Relaxed structures from a DFT study of these cases:
- MoO2Cl2 adsorbed on a full inhibitor layer of butanal (bound by butanal → C4H7O* + ½ H2; 5.6 per nm²) on bare TiN(100)
- the reaction MoO2Cl2 → MoO2Cl* + Cl* at a full inhibitor layer of butanal (bound by butanal → C4H7O* + ½ H2; 5.6 per nm²) on bare TiN(100)
- the reaction [C4H7O]* + MoO2Cl2 → Cl* + [C4H7O]MoO2Cl* at a full inhibitor layer of butanal (bound by butanal → C4H7O* + ½ H2; 5.6 per nm²) on bare TiN(100)
- MoO2Cl2 adsorbed on a full inhibitor layer of butanal (bound by butanal → C4H7O* + ½ H2; 5.6 per nm²), less one molecule per cell, on bare TiN(100)

They can include metastable forms and reference structures, such as a clean host or a free molecule. Learned potentials proposed many of the starting structures, and made any amorphous part.

A slab (C40Cl2H70MoN80O12Ti80), relaxed in r2SCAN+rVV10 with the first 80 atoms held:
285
Lattice="13.3585 0 0 0 13.3585 0 0 0 27.5" pbc="T T F"
N 0 0 6
N 6.679 0 6
Ti 4.676 0.668 6
Ti 11.355 0.668 6
N 2.672 1.336 6
N 9.351 1.336 6
Ti 0.668 2.004 6
Ti 7.347 2.004 6
N 5.343 2.672 6
N 12.023 2.672 6
Ti 3.34 3.34 6
Ti 10.019 3.34 6
N 1.336 4.008 6
N 8.015 4.008 6
Ti 6.011 4.676 6
Ti 12.691 4.676 6
N 4.008 5.343 6
N 10.687 5.343 6
Ti 2.004 6.011 6
Ti 8.683 6.011 6
N 0 6.679 6
N 6.679 6.679 6
Ti 4.676 7.347 6
Ti 11.355 7.347 6
N 2.672 8.015 6
N 9.351 8.015 6
Ti 0.668 8.683 6
Ti 7.347 8.683 6
N 5.343 9.351 6
N 12.023 9.351 6
Ti 3.34 10.019 6
Ti 10.019 10.019 6
N 1.336 10.687 6
N 8.015 10.687 6
Ti 6.011 11.355 6
Ti 12.691 11.355 6
N 4.008 12.023 6
N 10.687 12.023 6
Ti 2.004 12.691 6
Ti 8.683 12.691 6
Ti 0 0 8.112
Ti 6.679 0 8.112
N 4.676 0.668 8.112
N 11.355 0.668 8.112
Ti 2.672 1.336 8.112
Ti 9.351 1.336 8.112
N 0.668 2.004 8.112
N 7.347 2.004 8.112
Ti 5.343 2.672 8.112
Ti 12.023 2.672 8.112
N 3.34 3.34 8.112
N 10.019 3.34 8.112
Ti 1.336 4.008 8.112
Ti 8.015 4.008 8.112
N 6.011 4.676 8.112
N 12.691 4.676 8.112
Ti 4.008 5.343 8.112
Ti 10.687 5.343 8.112
N 2.004 6.011 8.112
N 8.683 6.011 8.112
Ti 0 6.679 8.112
Ti 6.679 6.679 8.112
N 4.676 7.347 8.112
N 11.355 7.347 8.112
Ti 2.672 8.015 8.112
Ti 9.351 8.015 8.112
N 0.668 8.683 8.112
N 7.347 8.683 8.112
Ti 5.343 9.351 8.112
Ti 12.023 9.351 8.112
N 3.34 10.019 8.112
N 10.019 10.019 8.112
Ti 1.336 10.687 8.112
Ti 8.015 10.687 8.112
N 6.011 11.355 8.112
N 12.691 11.355 8.112
Ti 4.008 12.023 8.112
Ti 10.687 12.023 8.112
N 2.004 12.691 8.112
N 8.683 12.691 8.112
Ti 4.666 0.648 10.223
Ti 11.37 0.658 10.22
N 2.674 1.342 10.23
N 9.353 1.33 10.241
Ti 0.669 1.987 10.221
Ti 7.348 2.024 10.214
N 5.338 2.665 10.242
N 12.022 2.676 10.225
Ti 3.348 3.367 10.217
Ti 10.003 3.352 10.208
N 1.328 4.006 10.25
Ti 6.013 4.667 10.234
Ti 12.68 4.712 10.21
Ti 2.015 6.007 10.237
Ti 8.708 6.006 10.23
Ti 4.673 7.345 10.233
Ti 11.353 7.355 10.23
Ti 0.64 8.669 10.226
Ti 7.357 8.712 10.231
Ti 3.373 10.038 10.219
Ti 10.03 9.996 10.229
N 1.338 10.677 10.236
Ti 6.003 11.331 10.219
Ti 12.687 11.362 10.228
N 10.683 12.016 10.235
Ti 1.993 12.691 10.222
Ti 8.677 12.67 10.219
N 6.678 13.356 10.234
N 8.012 4.012 10.266
N 4.012 5.349 10.272
N 10.688 5.35 10.261
N 0.003 6.684 10.272
N 6.689 6.683 10.262
N 2.669 8.024 10.261
N 9.35 8.012 10.275
N 5.348 9.343 10.268
N 12.023 9.353 10.272
N 8.019 10.688 10.268
N 4.007 12.026 10.262
N 0.002 13.356 10.264
Ti 6.669 0.001 12.207
Ti 2.664 1.331 12.21
Ti 12.034 2.649 12.195
N 12.679 4.655 12.243
Ti 1.329 10.697 12.21
Ti 10.697 12.043 12.219
N 4.671 0.674 12.326
N 11.353 0.672 12.341
Ti 9.336 1.331 12.295
N 0.667 2.005 12.33
N 7.325 1.978 12.29
Ti 5.339 2.679 12.306
N 3.31 3.328 12.289
N 10.045 3.329 12.258
Ti 1.334 4.019 12.307
N 6.042 4.675 12.319
N 2.035 6.018 12.323
N 8.677 5.986 12.292
Ti 6.674 6.669 12.268
N 4.679 7.326 12.317
N 11.36 7.352 12.316
Ti 2.691 8.012 12.291
N 0.674 8.697 12.338
N 7.336 8.692 12.288
N 3.328 10.039 12.263
N 10.025 10.035 12.305
N 6.01 11.366 12.317
N 12.695 11.366 12.319
N 2.001 12.693 12.314
N 8.686 12.706 12.313
Ti 8.021 3.988 12.441
Ti 13.343 6.697 12.441
Ti 4.004 5.335 12.479
Ti 10.695 5.317 12.549
Ti 9.37 8.019 12.491
Ti 5.357 9.369 12.486
Ti 8.022 10.706 12.548
Ti 0.007 0.01 12.601
Ti 12.032 9.363 12.598
Ti 4 12.038 12.568
O 8.237 3.57 14.346
O 0.123 6.35 14.315
O 9.092 7.952 14.312
O 5.075 9.201 14.327
O 0.041 0.013 14.414
O 4.195 4.979 14.369
O 10.734 5.251 14.361
O 11.968 9.377 14.41
O 7.976 10.817 14.371
O 3.942 12.076 14.389
H 7.979 0.903 14.733
H 3.732 2.344 14.701
C 9.136 2.678 14.694
H 12.932 3.775 14.7
H 2.632 10.019 14.702
C 8.975 1.326 14.795
C 5.013 4.022 14.772
C 0.909 5.396 14.763
C 4.747 2.69 14.866
H 10.129 3.085 14.906
C 0.601 4.076 14.89
C 4.089 8.556 14.95
H 9.981 12.811 15.021
H 6.014 4.349 15.062
H 1.911 5.711 15.065
H 7.931 5.68 15.064
C 8.023 7.785 15.087
C 2.831 9.029 15.102
H 5.673 0.785 15.188
H 11.022 0.856 15.193
H 1.529 2.183 15.319
C 10.029 0.47 15.435
C 7.469 6.601 15.413
H 4.381 7.603 15.389
H 6.511 11.816 15.406
H 0.971 8.034 15.474
H 7.617 8.707 15.498
C 7.429 11.231 15.513
C 5.661 1.787 15.637
H 6.673 2.189 15.587
C 11.456 9.564 15.627
C 3.532 12.355 15.626
C 1.455 3.192 15.746
C 10.698 5.582 15.651
H 10.873 10.481 15.737
H 2.779 13.145 15.696
C 13.309 13.27 15.742
H 2.463 3.606 15.792
H 10.307 6.578 15.845
H 0.134 11.201 15.83
C 1.804 8.465 16.036
H 5.53 6.047 16.211
H 13.178 0.862 16.255
H 11.494 3.791 16.389
C 0.004 12.113 16.407
C 6.469 6.509 16.527
H 12.221 7.819 16.472
C 11.106 4.775 16.638
H 2.832 6.612 16.6
C 11.634 8.718 16.646
H 1.36 9.315 16.57
H 4.691 10.91 16.582
H 8.828 10.292 16.731
C 7.937 10.916 16.711
C 3.972 11.714 16.717
H 6.218 7.519 16.866
C 9.843 0.401 16.95
C 5.244 1.68 17.104
C 2.332 7.466 17.058
H 8.81 0.152 17.196
H 4.199 1.379 17.204
H 13.255 2.704 17.208
C 0.911 3.108 17.172
H 10.07 1.37 17.403
H 7.283 4.68 17.366
H 10.491 13.001 17.396
H 5.857 0.946 17.634
H 5.36 2.649 17.592
H 0.876 4.106 17.613
C 7.039 5.696 17.691
H 1.514 7.076 17.668
H 3.058 7.937 17.727
H 1.545 2.471 17.793
H 6.473 11.948 17.854
C 13.203 11.971 17.884
O 3.698 4.617 17.978
C 11.046 8.915 18.004
C 7.33 11.289 18.019
C 11.082 5.135 18.084
H 7.962 6.149 18.064
H 10.183 8.245 18.133
H 10.644 9.93 18.094
H 12.276 11.415 18.075
C 3.519 12.037 18.102
H 2.668 12.723 18.054
H 10.558 6.087 18.215
H 6.151 9.483 18.271
H 0.635 11.312 18.258
H 12.382 0.563 18.404
H 12.109 5.294 18.442
H 2.401 10.194 18.41
H 6.328 5.63 18.516
H 0.773 0.452 18.575
H 9.406 3.867 18.637
H 8.052 11.858 18.618
H 4.309 12.58 18.638
C 13.198 13.258 18.696
C 6.906 10.053 18.816
H 10.988 3.114 18.867
C 10.435 4.054 18.949
C 3.162 10.792 18.913
H 7.758 9.39 18.984
H 4.037 10.154 19.049
H 12.428 7.617 19.057
C 12.048 8.638 19.125
H 12.906 9.31 19.059
Mo 3.417 4.447 19.639
H 6.495 10.328 19.789
H 13.078 13.036 19.757
H 2.789 11.061 19.903
H 10.427 4.342 20.002
H 11.591 8.762 20.108
Cl 3.266 2.241 20.173
Cl 1.452 5.434 20.227
O 4.686 5.151 20.496

A slab (C40Cl2H70MoN80O12Ti80), relaxed in r2SCAN+rVV10 with the first 80 atoms held:
285
Lattice="13.3585 0 0 0 13.3585 0 0 0 27.5" pbc="T T F"
N 0 0 6
N 6.679 0 6
Ti 4.676 0.668 6
Ti 11.355 0.668 6
N 2.672 1.336 6
N 9.351 1.336 6
Ti 0.668 2.004 6
Ti 7.347 2.004 6
N 5.343 2.672 6
N 12.023 2.672 6
Ti 3.34 3.34 6
Ti 10.019 3.34 6
N 1.336 4.008 6
N 8.015 4.008 6
Ti 6.011 4.676 6
Ti 12.691 4.676 6
N 4.008 5.343 6
N 10.687 5.343 6
Ti 2.004 6.011 6
Ti 8.683 6.011 6
N 0 6.679 6
N 6.679 6.679 6
Ti 4.676 7.347 6
Ti 11.355 7.347 6
N 2.672 8.015 6
N 9.351 8.015 6
Ti 0.668 8.683 6
Ti 7.347 8.683 6
N 5.343 9.351 6
N 12.023 9.351 6
Ti 3.34 10.019 6
Ti 10.019 10.019 6
N 1.336 10.687 6
N 8.015 10.687 6
Ti 6.011 11.355 6
Ti 12.691 11.355 6
N 4.008 12.023 6
N 10.687 12.023 6
Ti 2.004 12.691 6
Ti 8.683 12.691 6
Ti 0 0 8.112
Ti 6.679 0 8.112
N 4.676 0.668 8.112
N 11.355 0.668 8.112
Ti 2.672 1.336 8.112
Ti 9.351 1.336 8.112
N 0.668 2.004 8.112
N 7.347 2.004 8.112
Ti 5.343 2.672 8.112
Ti 12.023 2.672 8.112
N 3.34 3.34 8.112
N 10.019 3.34 8.112
Ti 1.336 4.008 8.112
Ti 8.015 4.008 8.112
N 6.011 4.676 8.112
N 12.691 4.676 8.112
Ti 4.008 5.343 8.112
Ti 10.687 5.343 8.112
N 2.004 6.011 8.112
N 8.683 6.011 8.112
Ti 0 6.679 8.112
Ti 6.679 6.679 8.112
N 4.676 7.347 8.112
N 11.355 7.347 8.112
Ti 2.672 8.015 8.112
Ti 9.351 8.015 8.112
N 0.668 8.683 8.112
N 7.347 8.683 8.112
Ti 5.343 9.351 8.112
Ti 12.023 9.351 8.112
N 3.34 10.019 8.112
N 10.019 10.019 8.112
Ti 1.336 10.687 8.112
Ti 8.015 10.687 8.112
N 6.011 11.355 8.112
N 12.691 11.355 8.112
Ti 4.008 12.023 8.112
Ti 10.687 12.023 8.112
N 2.004 12.691 8.112
N 8.683 12.691 8.112
Ti 4.666 0.648 10.223
Ti 11.366 0.66 10.218
N 2.674 1.342 10.23
N 9.352 1.331 10.242
Ti 0.669 1.988 10.222
Ti 7.349 2.024 10.214
N 5.338 2.665 10.243
N 12.022 2.677 10.227
Ti 3.348 3.365 10.217
Ti 10.003 3.353 10.209
N 1.328 4.006 10.25
Ti 6.014 4.667 10.235
Ti 12.678 4.713 10.211
Ti 2.014 6.007 10.239
Ti 8.708 6.006 10.231
Ti 4.674 7.345 10.234
Ti 11.355 7.356 10.232
Ti 0.64 8.666 10.227
Ti 7.356 8.712 10.232
Ti 3.374 10.037 10.217
Ti 10.031 9.996 10.229
N 1.338 10.677 10.235
Ti 6.003 11.33 10.219
Ti 12.687 11.36 10.229
N 10.683 12.017 10.235
Ti 1.995 12.69 10.223
Ti 8.677 12.669 10.219
N 6.678 13.356 10.235
N 8.012 4.013 10.266
N 4.012 5.348 10.272
N 10.688 5.351 10.261
N 0.003 6.684 10.276
N 6.69 6.683 10.265
N 2.669 8.023 10.261
N 9.35 8.012 10.275
N 5.349 9.342 10.269
N 12.024 9.352 10.272
N 8.019 10.688 10.268
N 4.008 12.026 10.261
N 0.001 13.356 10.261
Ti 6.67 0.002 12.208
Ti 2.664 1.329 12.212
Ti 12.032 2.652 12.199
N 12.678 4.655 12.242
Ti 1.332 10.696 12.208
Ti 10.694 12.041 12.219
N 4.671 0.674 12.325
N 11.349 0.674 12.339
Ti 9.339 1.331 12.3
N 0.666 2.003 12.337
N 7.324 1.979 12.29
Ti 5.338 2.678 12.309
N 3.309 3.326 12.288
N 10.045 3.33 12.261
Ti 1.331 4.012 12.307
N 6.042 4.675 12.32
N 2.036 6.016 12.322
N 8.679 5.988 12.291
Ti 6.675 6.67 12.274
N 4.678 7.325 12.316
N 11.363 7.354 12.32
Ti 2.69 8.012 12.293
N 0.675 8.694 12.341
N 7.333 8.694 12.287
N 3.333 10.041 12.255
N 10.026 10.036 12.304
N 6.01 11.365 12.317
N 12.696 11.364 12.319
N 2.001 12.691 12.315
N 8.685 12.706 12.314
Ti 8.02 3.987 12.441
Ti 4.003 5.335 12.48
Ti 13.347 6.691 12.459
Ti 9.372 8.024 12.486
Ti 5.355 9.366 12.492
Ti 0.001 0.013 12.562
Ti 10.693 5.319 12.552
Ti 12.036 9.365 12.605
Ti 8.019 10.707 12.551
Ti 4.003 12.039 12.564
O 8.234 3.581 14.345
O 0.145 6.312 14.318
O 9.091 7.978 14.309
O 5.051 9.185 14.332
O 4.19 4.976 14.363
O 10.732 5.263 14.363
O 11.977 9.409 14.414
O 7.976 10.818 14.371
O 3.951 12.08 14.386
O 0.012 13.327 14.401
H 2.649 10.084 14.617
H 7.96 0.927 14.726
H 3.719 2.341 14.705
C 9.13 2.69 14.705
H 12.873 3.756 14.708
C 8.961 1.338 14.801
C 5.003 4.019 14.774
C 0.907 5.33 14.764
C 4.734 2.687 14.875
H 10.118 3.098 14.934
C 0.551 4.023 14.902
C 4.029 8.573 14.933
H 7.916 5.695 14.974
C 2.782 9.092 15.034
H 6.003 4.343 15.068
H 1.921 5.612 15.055
C 8.021 7.794 15.076
H 9.92 12.809 15.088
H 10.998 0.828 15.242
H 5.664 0.79 15.251
H 1.401 2.088 15.291
H 0.866 8.181 15.33
C 7.455 6.604 15.353
H 4.283 7.621 15.4
H 0.559 11.595 15.372
H 6.53 11.825 15.426
C 9.989 0.475 15.476
H 7.625 8.703 15.525
C 7.441 11.228 15.521
C 0.119 12.589 15.507
C 10.704 5.629 15.646
C 11.523 9.664 15.643
C 3.559 12.358 15.629
C 5.633 1.8 15.681
H 6.645 2.205 15.653
C 1.38 3.092 15.734
H 2.844 13.182 15.716
H 2.403 3.471 15.774
H 10.317 6.632 15.815
H 11.029 10.633 15.755
C 1.686 8.595 15.923
H 5.526 6.034 16.174
H 11.501 3.857 16.427
H 1.25 9.475 16.412
C 6.478 6.47 16.484
H 12.16 7.871 16.492
H 2.599 6.719 16.561
H 4.668 10.859 16.563
C 11.116 4.848 16.651
C 11.653 8.817 16.669
H 8.837 10.267 16.727
C 7.952 10.898 16.714
C 3.977 11.686 16.709
C 13.072 13.011 16.709
H 12.634 0.643 16.776
H 6.248 7.463 16.884
C 9.765 0.456 16.99
C 2.116 7.598 16.987
C 5.172 1.717 17.138
H 8.72 0.238 17.217
H 4.134 1.386 17.211
H 13.193 2.609 17.203
C 0.853 3.001 17.168
H 7.339 4.604 17.184
H 10.005 1.433 17.418
H 10.381 13.057 17.479
H 5.241 2.701 17.606
H 0.842 3.989 17.63
C 7.089 5.593 17.58
H 1.255 7.251 17.563
H 5.788 1.015 17.705
O 3.666 4.797 17.741
H 2.83 8.054 17.679
H 1.482 2.34 17.771
H 0.484 11.383 17.834
H 6.531 11.986 17.859
H 8.014 6.036 17.956
C 11.119 9.075 18.039
C 7.339 11.266 18.021
C 13.122 12.196 17.957
H 2.749 12.771 18.05
C 11.104 5.25 18.087
H 10.726 10.096 18.098
H 12.152 11.707 18.113
C 3.535 12.011 18.096
H 10.589 6.209 18.193
H 10.26 8.415 18.226
H 6.023 9.545 18.178
H 12.134 5.41 18.434
H 6.406 5.462 18.419
H 2.213 10.302 18.372
H 9.423 4.002 18.671
H 8.082 11.764 18.655
H 4.363 12.467 18.654
C 6.805 10.036 18.762
H 11.002 3.254 18.928
H 7.599 9.304 18.925
C 3.048 10.79 18.877
C 10.452 4.196 18.982
H 13.023 9.496 19.001
H 3.843 10.05 18.981
H 1.05 0.157 19.123
H 12.523 7.81 19.107
C 12.16 8.84 19.133
C 0.079 13.024 19.2
H 12.687 0.448 19.339
Mo 3.297 5.105 19.363
O 1.644 5.406 19.54
H 6.389 10.305 19.735
H 2.721 11.073 19.88
H 10.441 4.514 20.026
Cl 4.485 6.889 20.117
H 11.741 9.022 20.124
H 0.083 12.401 20.096
Cl 3.887 3.292 20.589

A slab (C40H70N80O10Ti80), relaxed in r2SCAN+rVV10 with the first 80 atoms held:
280
Lattice="13.3585 0 0 0 13.3585 0 0 0 27.5" pbc="T T F"
N 0 0 6
N 6.679 0 6
Ti 4.676 0.668 6
Ti 11.355 0.668 6
N 2.672 1.336 6
N 9.351 1.336 6
Ti 0.668 2.004 6
Ti 7.347 2.004 6
N 5.343 2.672 6
N 12.023 2.672 6
Ti 3.34 3.34 6
Ti 10.019 3.34 6
N 1.336 4.008 6
N 8.015 4.008 6
Ti 6.011 4.676 6
Ti 12.691 4.676 6
N 4.008 5.343 6
N 10.687 5.343 6
Ti 2.004 6.011 6
Ti 8.683 6.011 6
N 0 6.679 6
N 6.679 6.679 6
Ti 4.676 7.347 6
Ti 11.355 7.347 6
N 2.672 8.015 6
N 9.351 8.015 6
Ti 0.668 8.683 6
Ti 7.347 8.683 6
N 5.343 9.351 6
N 12.023 9.351 6
Ti 3.34 10.019 6
Ti 10.019 10.019 6
N 1.336 10.687 6
N 8.015 10.687 6
Ti 6.011 11.355 6
Ti 12.691 11.355 6
N 4.008 12.023 6
N 10.687 12.023 6
Ti 2.004 12.691 6
Ti 8.683 12.691 6
Ti 0 0 8.112
Ti 6.679 0 8.112
N 4.676 0.668 8.112
N 11.355 0.668 8.112
Ti 2.672 1.336 8.112
Ti 9.351 1.336 8.112
N 0.668 2.004 8.112
N 7.347 2.004 8.112
Ti 5.343 2.672 8.112
Ti 12.023 2.672 8.112
N 3.34 3.34 8.112
N 10.019 3.34 8.112
Ti 1.336 4.008 8.112
Ti 8.015 4.008 8.112
N 6.011 4.676 8.112
N 12.691 4.676 8.112
Ti 4.008 5.343 8.112
Ti 10.687 5.343 8.112
N 2.004 6.011 8.112
N 8.683 6.011 8.112
Ti 0 6.679 8.112
Ti 6.679 6.679 8.112
N 4.676 7.347 8.112
N 11.355 7.347 8.112
Ti 2.672 8.015 8.112
Ti 9.351 8.015 8.112
N 0.668 8.683 8.112
N 7.347 8.683 8.112
Ti 5.343 9.351 8.112
Ti 12.023 9.351 8.112
N 3.34 10.019 8.112
N 10.019 10.019 8.112
Ti 1.336 10.687 8.112
Ti 8.015 10.687 8.112
N 6.011 11.355 8.112
N 12.691 11.355 8.112
Ti 4.008 12.023 8.112
Ti 10.687 12.023 8.112
N 2.004 12.691 8.112
N 8.683 12.691 8.112
Ti 4.665 0.648 10.224
Ti 11.366 0.66 10.218
N 2.674 1.342 10.23
N 9.352 1.331 10.242
Ti 0.669 1.989 10.222
Ti 7.349 2.024 10.214
N 5.338 2.665 10.242
N 12.022 2.677 10.226
Ti 3.348 3.364 10.217
Ti 10.003 3.352 10.209
N 1.328 4.006 10.249
Ti 6.013 4.666 10.234
Ti 12.678 4.712 10.21
Ti 2.013 6.007 10.239
Ti 8.708 6.006 10.23
Ti 4.673 7.346 10.233
Ti 11.354 7.356 10.231
Ti 0.641 8.666 10.227
Ti 7.357 8.712 10.23
Ti 3.372 10.037 10.218
Ti 10.031 9.996 10.229
N 1.338 10.677 10.235
Ti 6.003 11.331 10.219
Ti 12.687 11.361 10.229
N 10.683 12.017 10.235
Ti 1.995 12.69 10.223
Ti 8.677 12.67 10.219
N 6.678 13.356 10.234
N 8.012 4.013 10.265
N 4.012 5.348 10.271
N 10.688 5.35 10.262
N 0.003 6.683 10.274
N 6.689 6.683 10.261
N 2.669 8.023 10.26
N 9.35 8.012 10.276
N 5.349 9.342 10.268
N 12.024 9.352 10.273
N 8.02 10.688 10.268
N 4.008 12.026 10.263
N 0.001 13.356 10.263
Ti 6.67 0.001 12.206
Ti 2.664 1.329 12.211
Ti 12.032 2.652 12.198
N 12.679 4.655 12.243
Ti 1.331 10.696 12.208
Ti 10.695 12.041 12.218
N 4.671 0.674 12.328
N 11.349 0.674 12.339
Ti 9.338 1.332 12.299
N 0.666 2.005 12.339
N 7.325 1.979 12.29
Ti 5.339 2.678 12.303
N 3.311 3.326 12.292
N 10.044 3.331 12.261
Ti 1.33 4.012 12.303
N 6.041 4.675 12.321
N 2.034 6.016 12.324
N 8.677 5.988 12.293
Ti 6.675 6.67 12.265
N 4.679 7.326 12.317
N 11.361 7.354 12.319
Ti 2.69 8.012 12.292
N 0.676 8.694 12.34
N 7.336 8.692 12.289
N 3.329 10.038 12.264
N 10.027 10.035 12.306
N 6.01 11.365 12.316
N 12.696 11.365 12.322
N 2.001 12.691 12.315
N 8.685 12.707 12.315
Ti 8.019 3.99 12.437
Ti 13.346 6.692 12.449
Ti 4.003 5.335 12.467
Ti 10.694 5.318 12.542
Ti 9.372 8.022 12.488
Ti 5.357 9.368 12.481
Ti 8.02 10.706 12.541
Ti 0.001 0.015 12.554
Ti 12.036 9.364 12.598
Ti 4.001 12.037 12.56
O 8.228 3.586 14.348
O 0.126 6.322 14.318
O 9.103 7.963 14.317
O 5.074 9.199 14.329
O 4.19 4.986 14.37
O 10.736 5.254 14.361
O 11.993 9.404 14.414
O 7.981 10.818 14.369
O 3.951 12.073 14.388
O 0.017 13.346 14.403
H 7.958 0.93 14.732
H 3.736 2.345 14.704
C 9.125 2.695 14.703
H 12.869 3.77 14.742
H 2.626 10.002 14.707
C 8.959 1.343 14.803
C 5.008 4.033 14.78
C 0.894 5.351 14.772
C 4.745 2.701 14.886
H 10.116 3.103 14.925
C 0.545 4.045 14.928
C 4.088 8.543 14.938
H 6.009 4.361 15.072
H 1.908 5.644 15.054
H 7.948 5.691 15.078
C 8.031 7.798 15.085
C 2.826 9.007 15.092
H 9.919 12.817 15.104
H 10.999 0.837 15.235
H 5.68 0.81 15.288
H 1.365 2.106 15.348
C 7.483 6.613 15.418
H 4.381 7.586 15.366
H 0.521 11.605 15.38
H 6.522 11.835 15.395
C 9.992 0.488 15.479
H 0.982 7.971 15.462
H 7.612 8.722 15.482
C 7.437 11.244 15.504
C 0.114 12.614 15.51
C 10.712 5.637 15.635
C 11.525 9.677 15.631
C 3.552 12.354 15.625
C 5.638 1.823 15.709
H 6.649 2.232 15.695
H 2.421 3.474 15.73
H 11.018 10.641 15.723
H 2.831 13.173 15.706
C 1.388 3.124 15.757
H 10.357 6.654 15.789
C 1.802 8.428 16.022
H 5.523 6.084 16.16
H 11.445 3.852 16.454
C 6.46 6.527 16.511
H 12.166 7.904 16.522
H 1.334 9.273 16.544
H 2.838 6.59 16.611
H 4.664 10.866 16.574
C 11.089 4.858 16.656
C 11.651 8.85 16.675
H 8.829 10.309 16.735
C 7.942 10.938 16.707
C 3.97 11.692 16.712
C 13.094 13.053 16.716
H 12.684 0.698 16.786
H 6.213 7.537 16.853
C 9.779 0.486 16.994
C 2.344 7.453 17.062
H 8.736 0.268 17.23
H 4.12 1.38 17.209
C 5.149 1.744 17.157
C 0.932 3.089 17.219
H 13.25 2.773 17.312
H 7.252 4.686 17.342
H 10.017 1.469 17.409
H 10.401 13.095 17.489
H 5.18 2.734 17.618
H 5.773 1.067 17.746
H 1.017 4.084 17.664
C 6.985 5.692 17.68
H 1.531 7.074 17.687
H 3.075 7.943 17.71
H 1.543 2.394 17.801
H 0.483 11.412 17.838
H 6.502 12.031 17.822
C 11.089 9.128 18.03
C 7.324 11.332 18.004
C 13.126 12.23 17.96
H 2.719 12.77 18.035
C 11.072 5.289 18.084
H 7.887 6.142 18.103
H 10.705 10.153 18.07
H 12.152 11.746 18.105
C 3.516 12.023 18.094
H 10.561 6.252 18.168
H 10.219 8.478 18.207
H 6.044 9.591 18.214
H 12.101 5.453 18.435
H 2.234 10.285 18.364
H 6.239 5.599 18.472
H 8.057 11.862 18.624
H 9.383 4.062 18.687
H 4.334 12.495 18.655
C 6.816 10.115 18.782
C 3.042 10.803 18.882
H 10.955 3.308 18.961
C 10.411 4.256 18.997
H 7.628 9.406 18.962
H 12.971 9.547 19.033
H 3.856 10.087 19.014
H 1.05 0.174 19.149
H 12.459 7.865 19.136
C 12.102 8.897 19.15
C 0.077 13.044 19.213
H 12.685 0.468 19.354
H 6.398 10.404 19.749
H 2.685 11.09 19.873
H 10.4 4.592 20.036
H 11.662 9.087 20.131
H 0.072 12.412 20.103
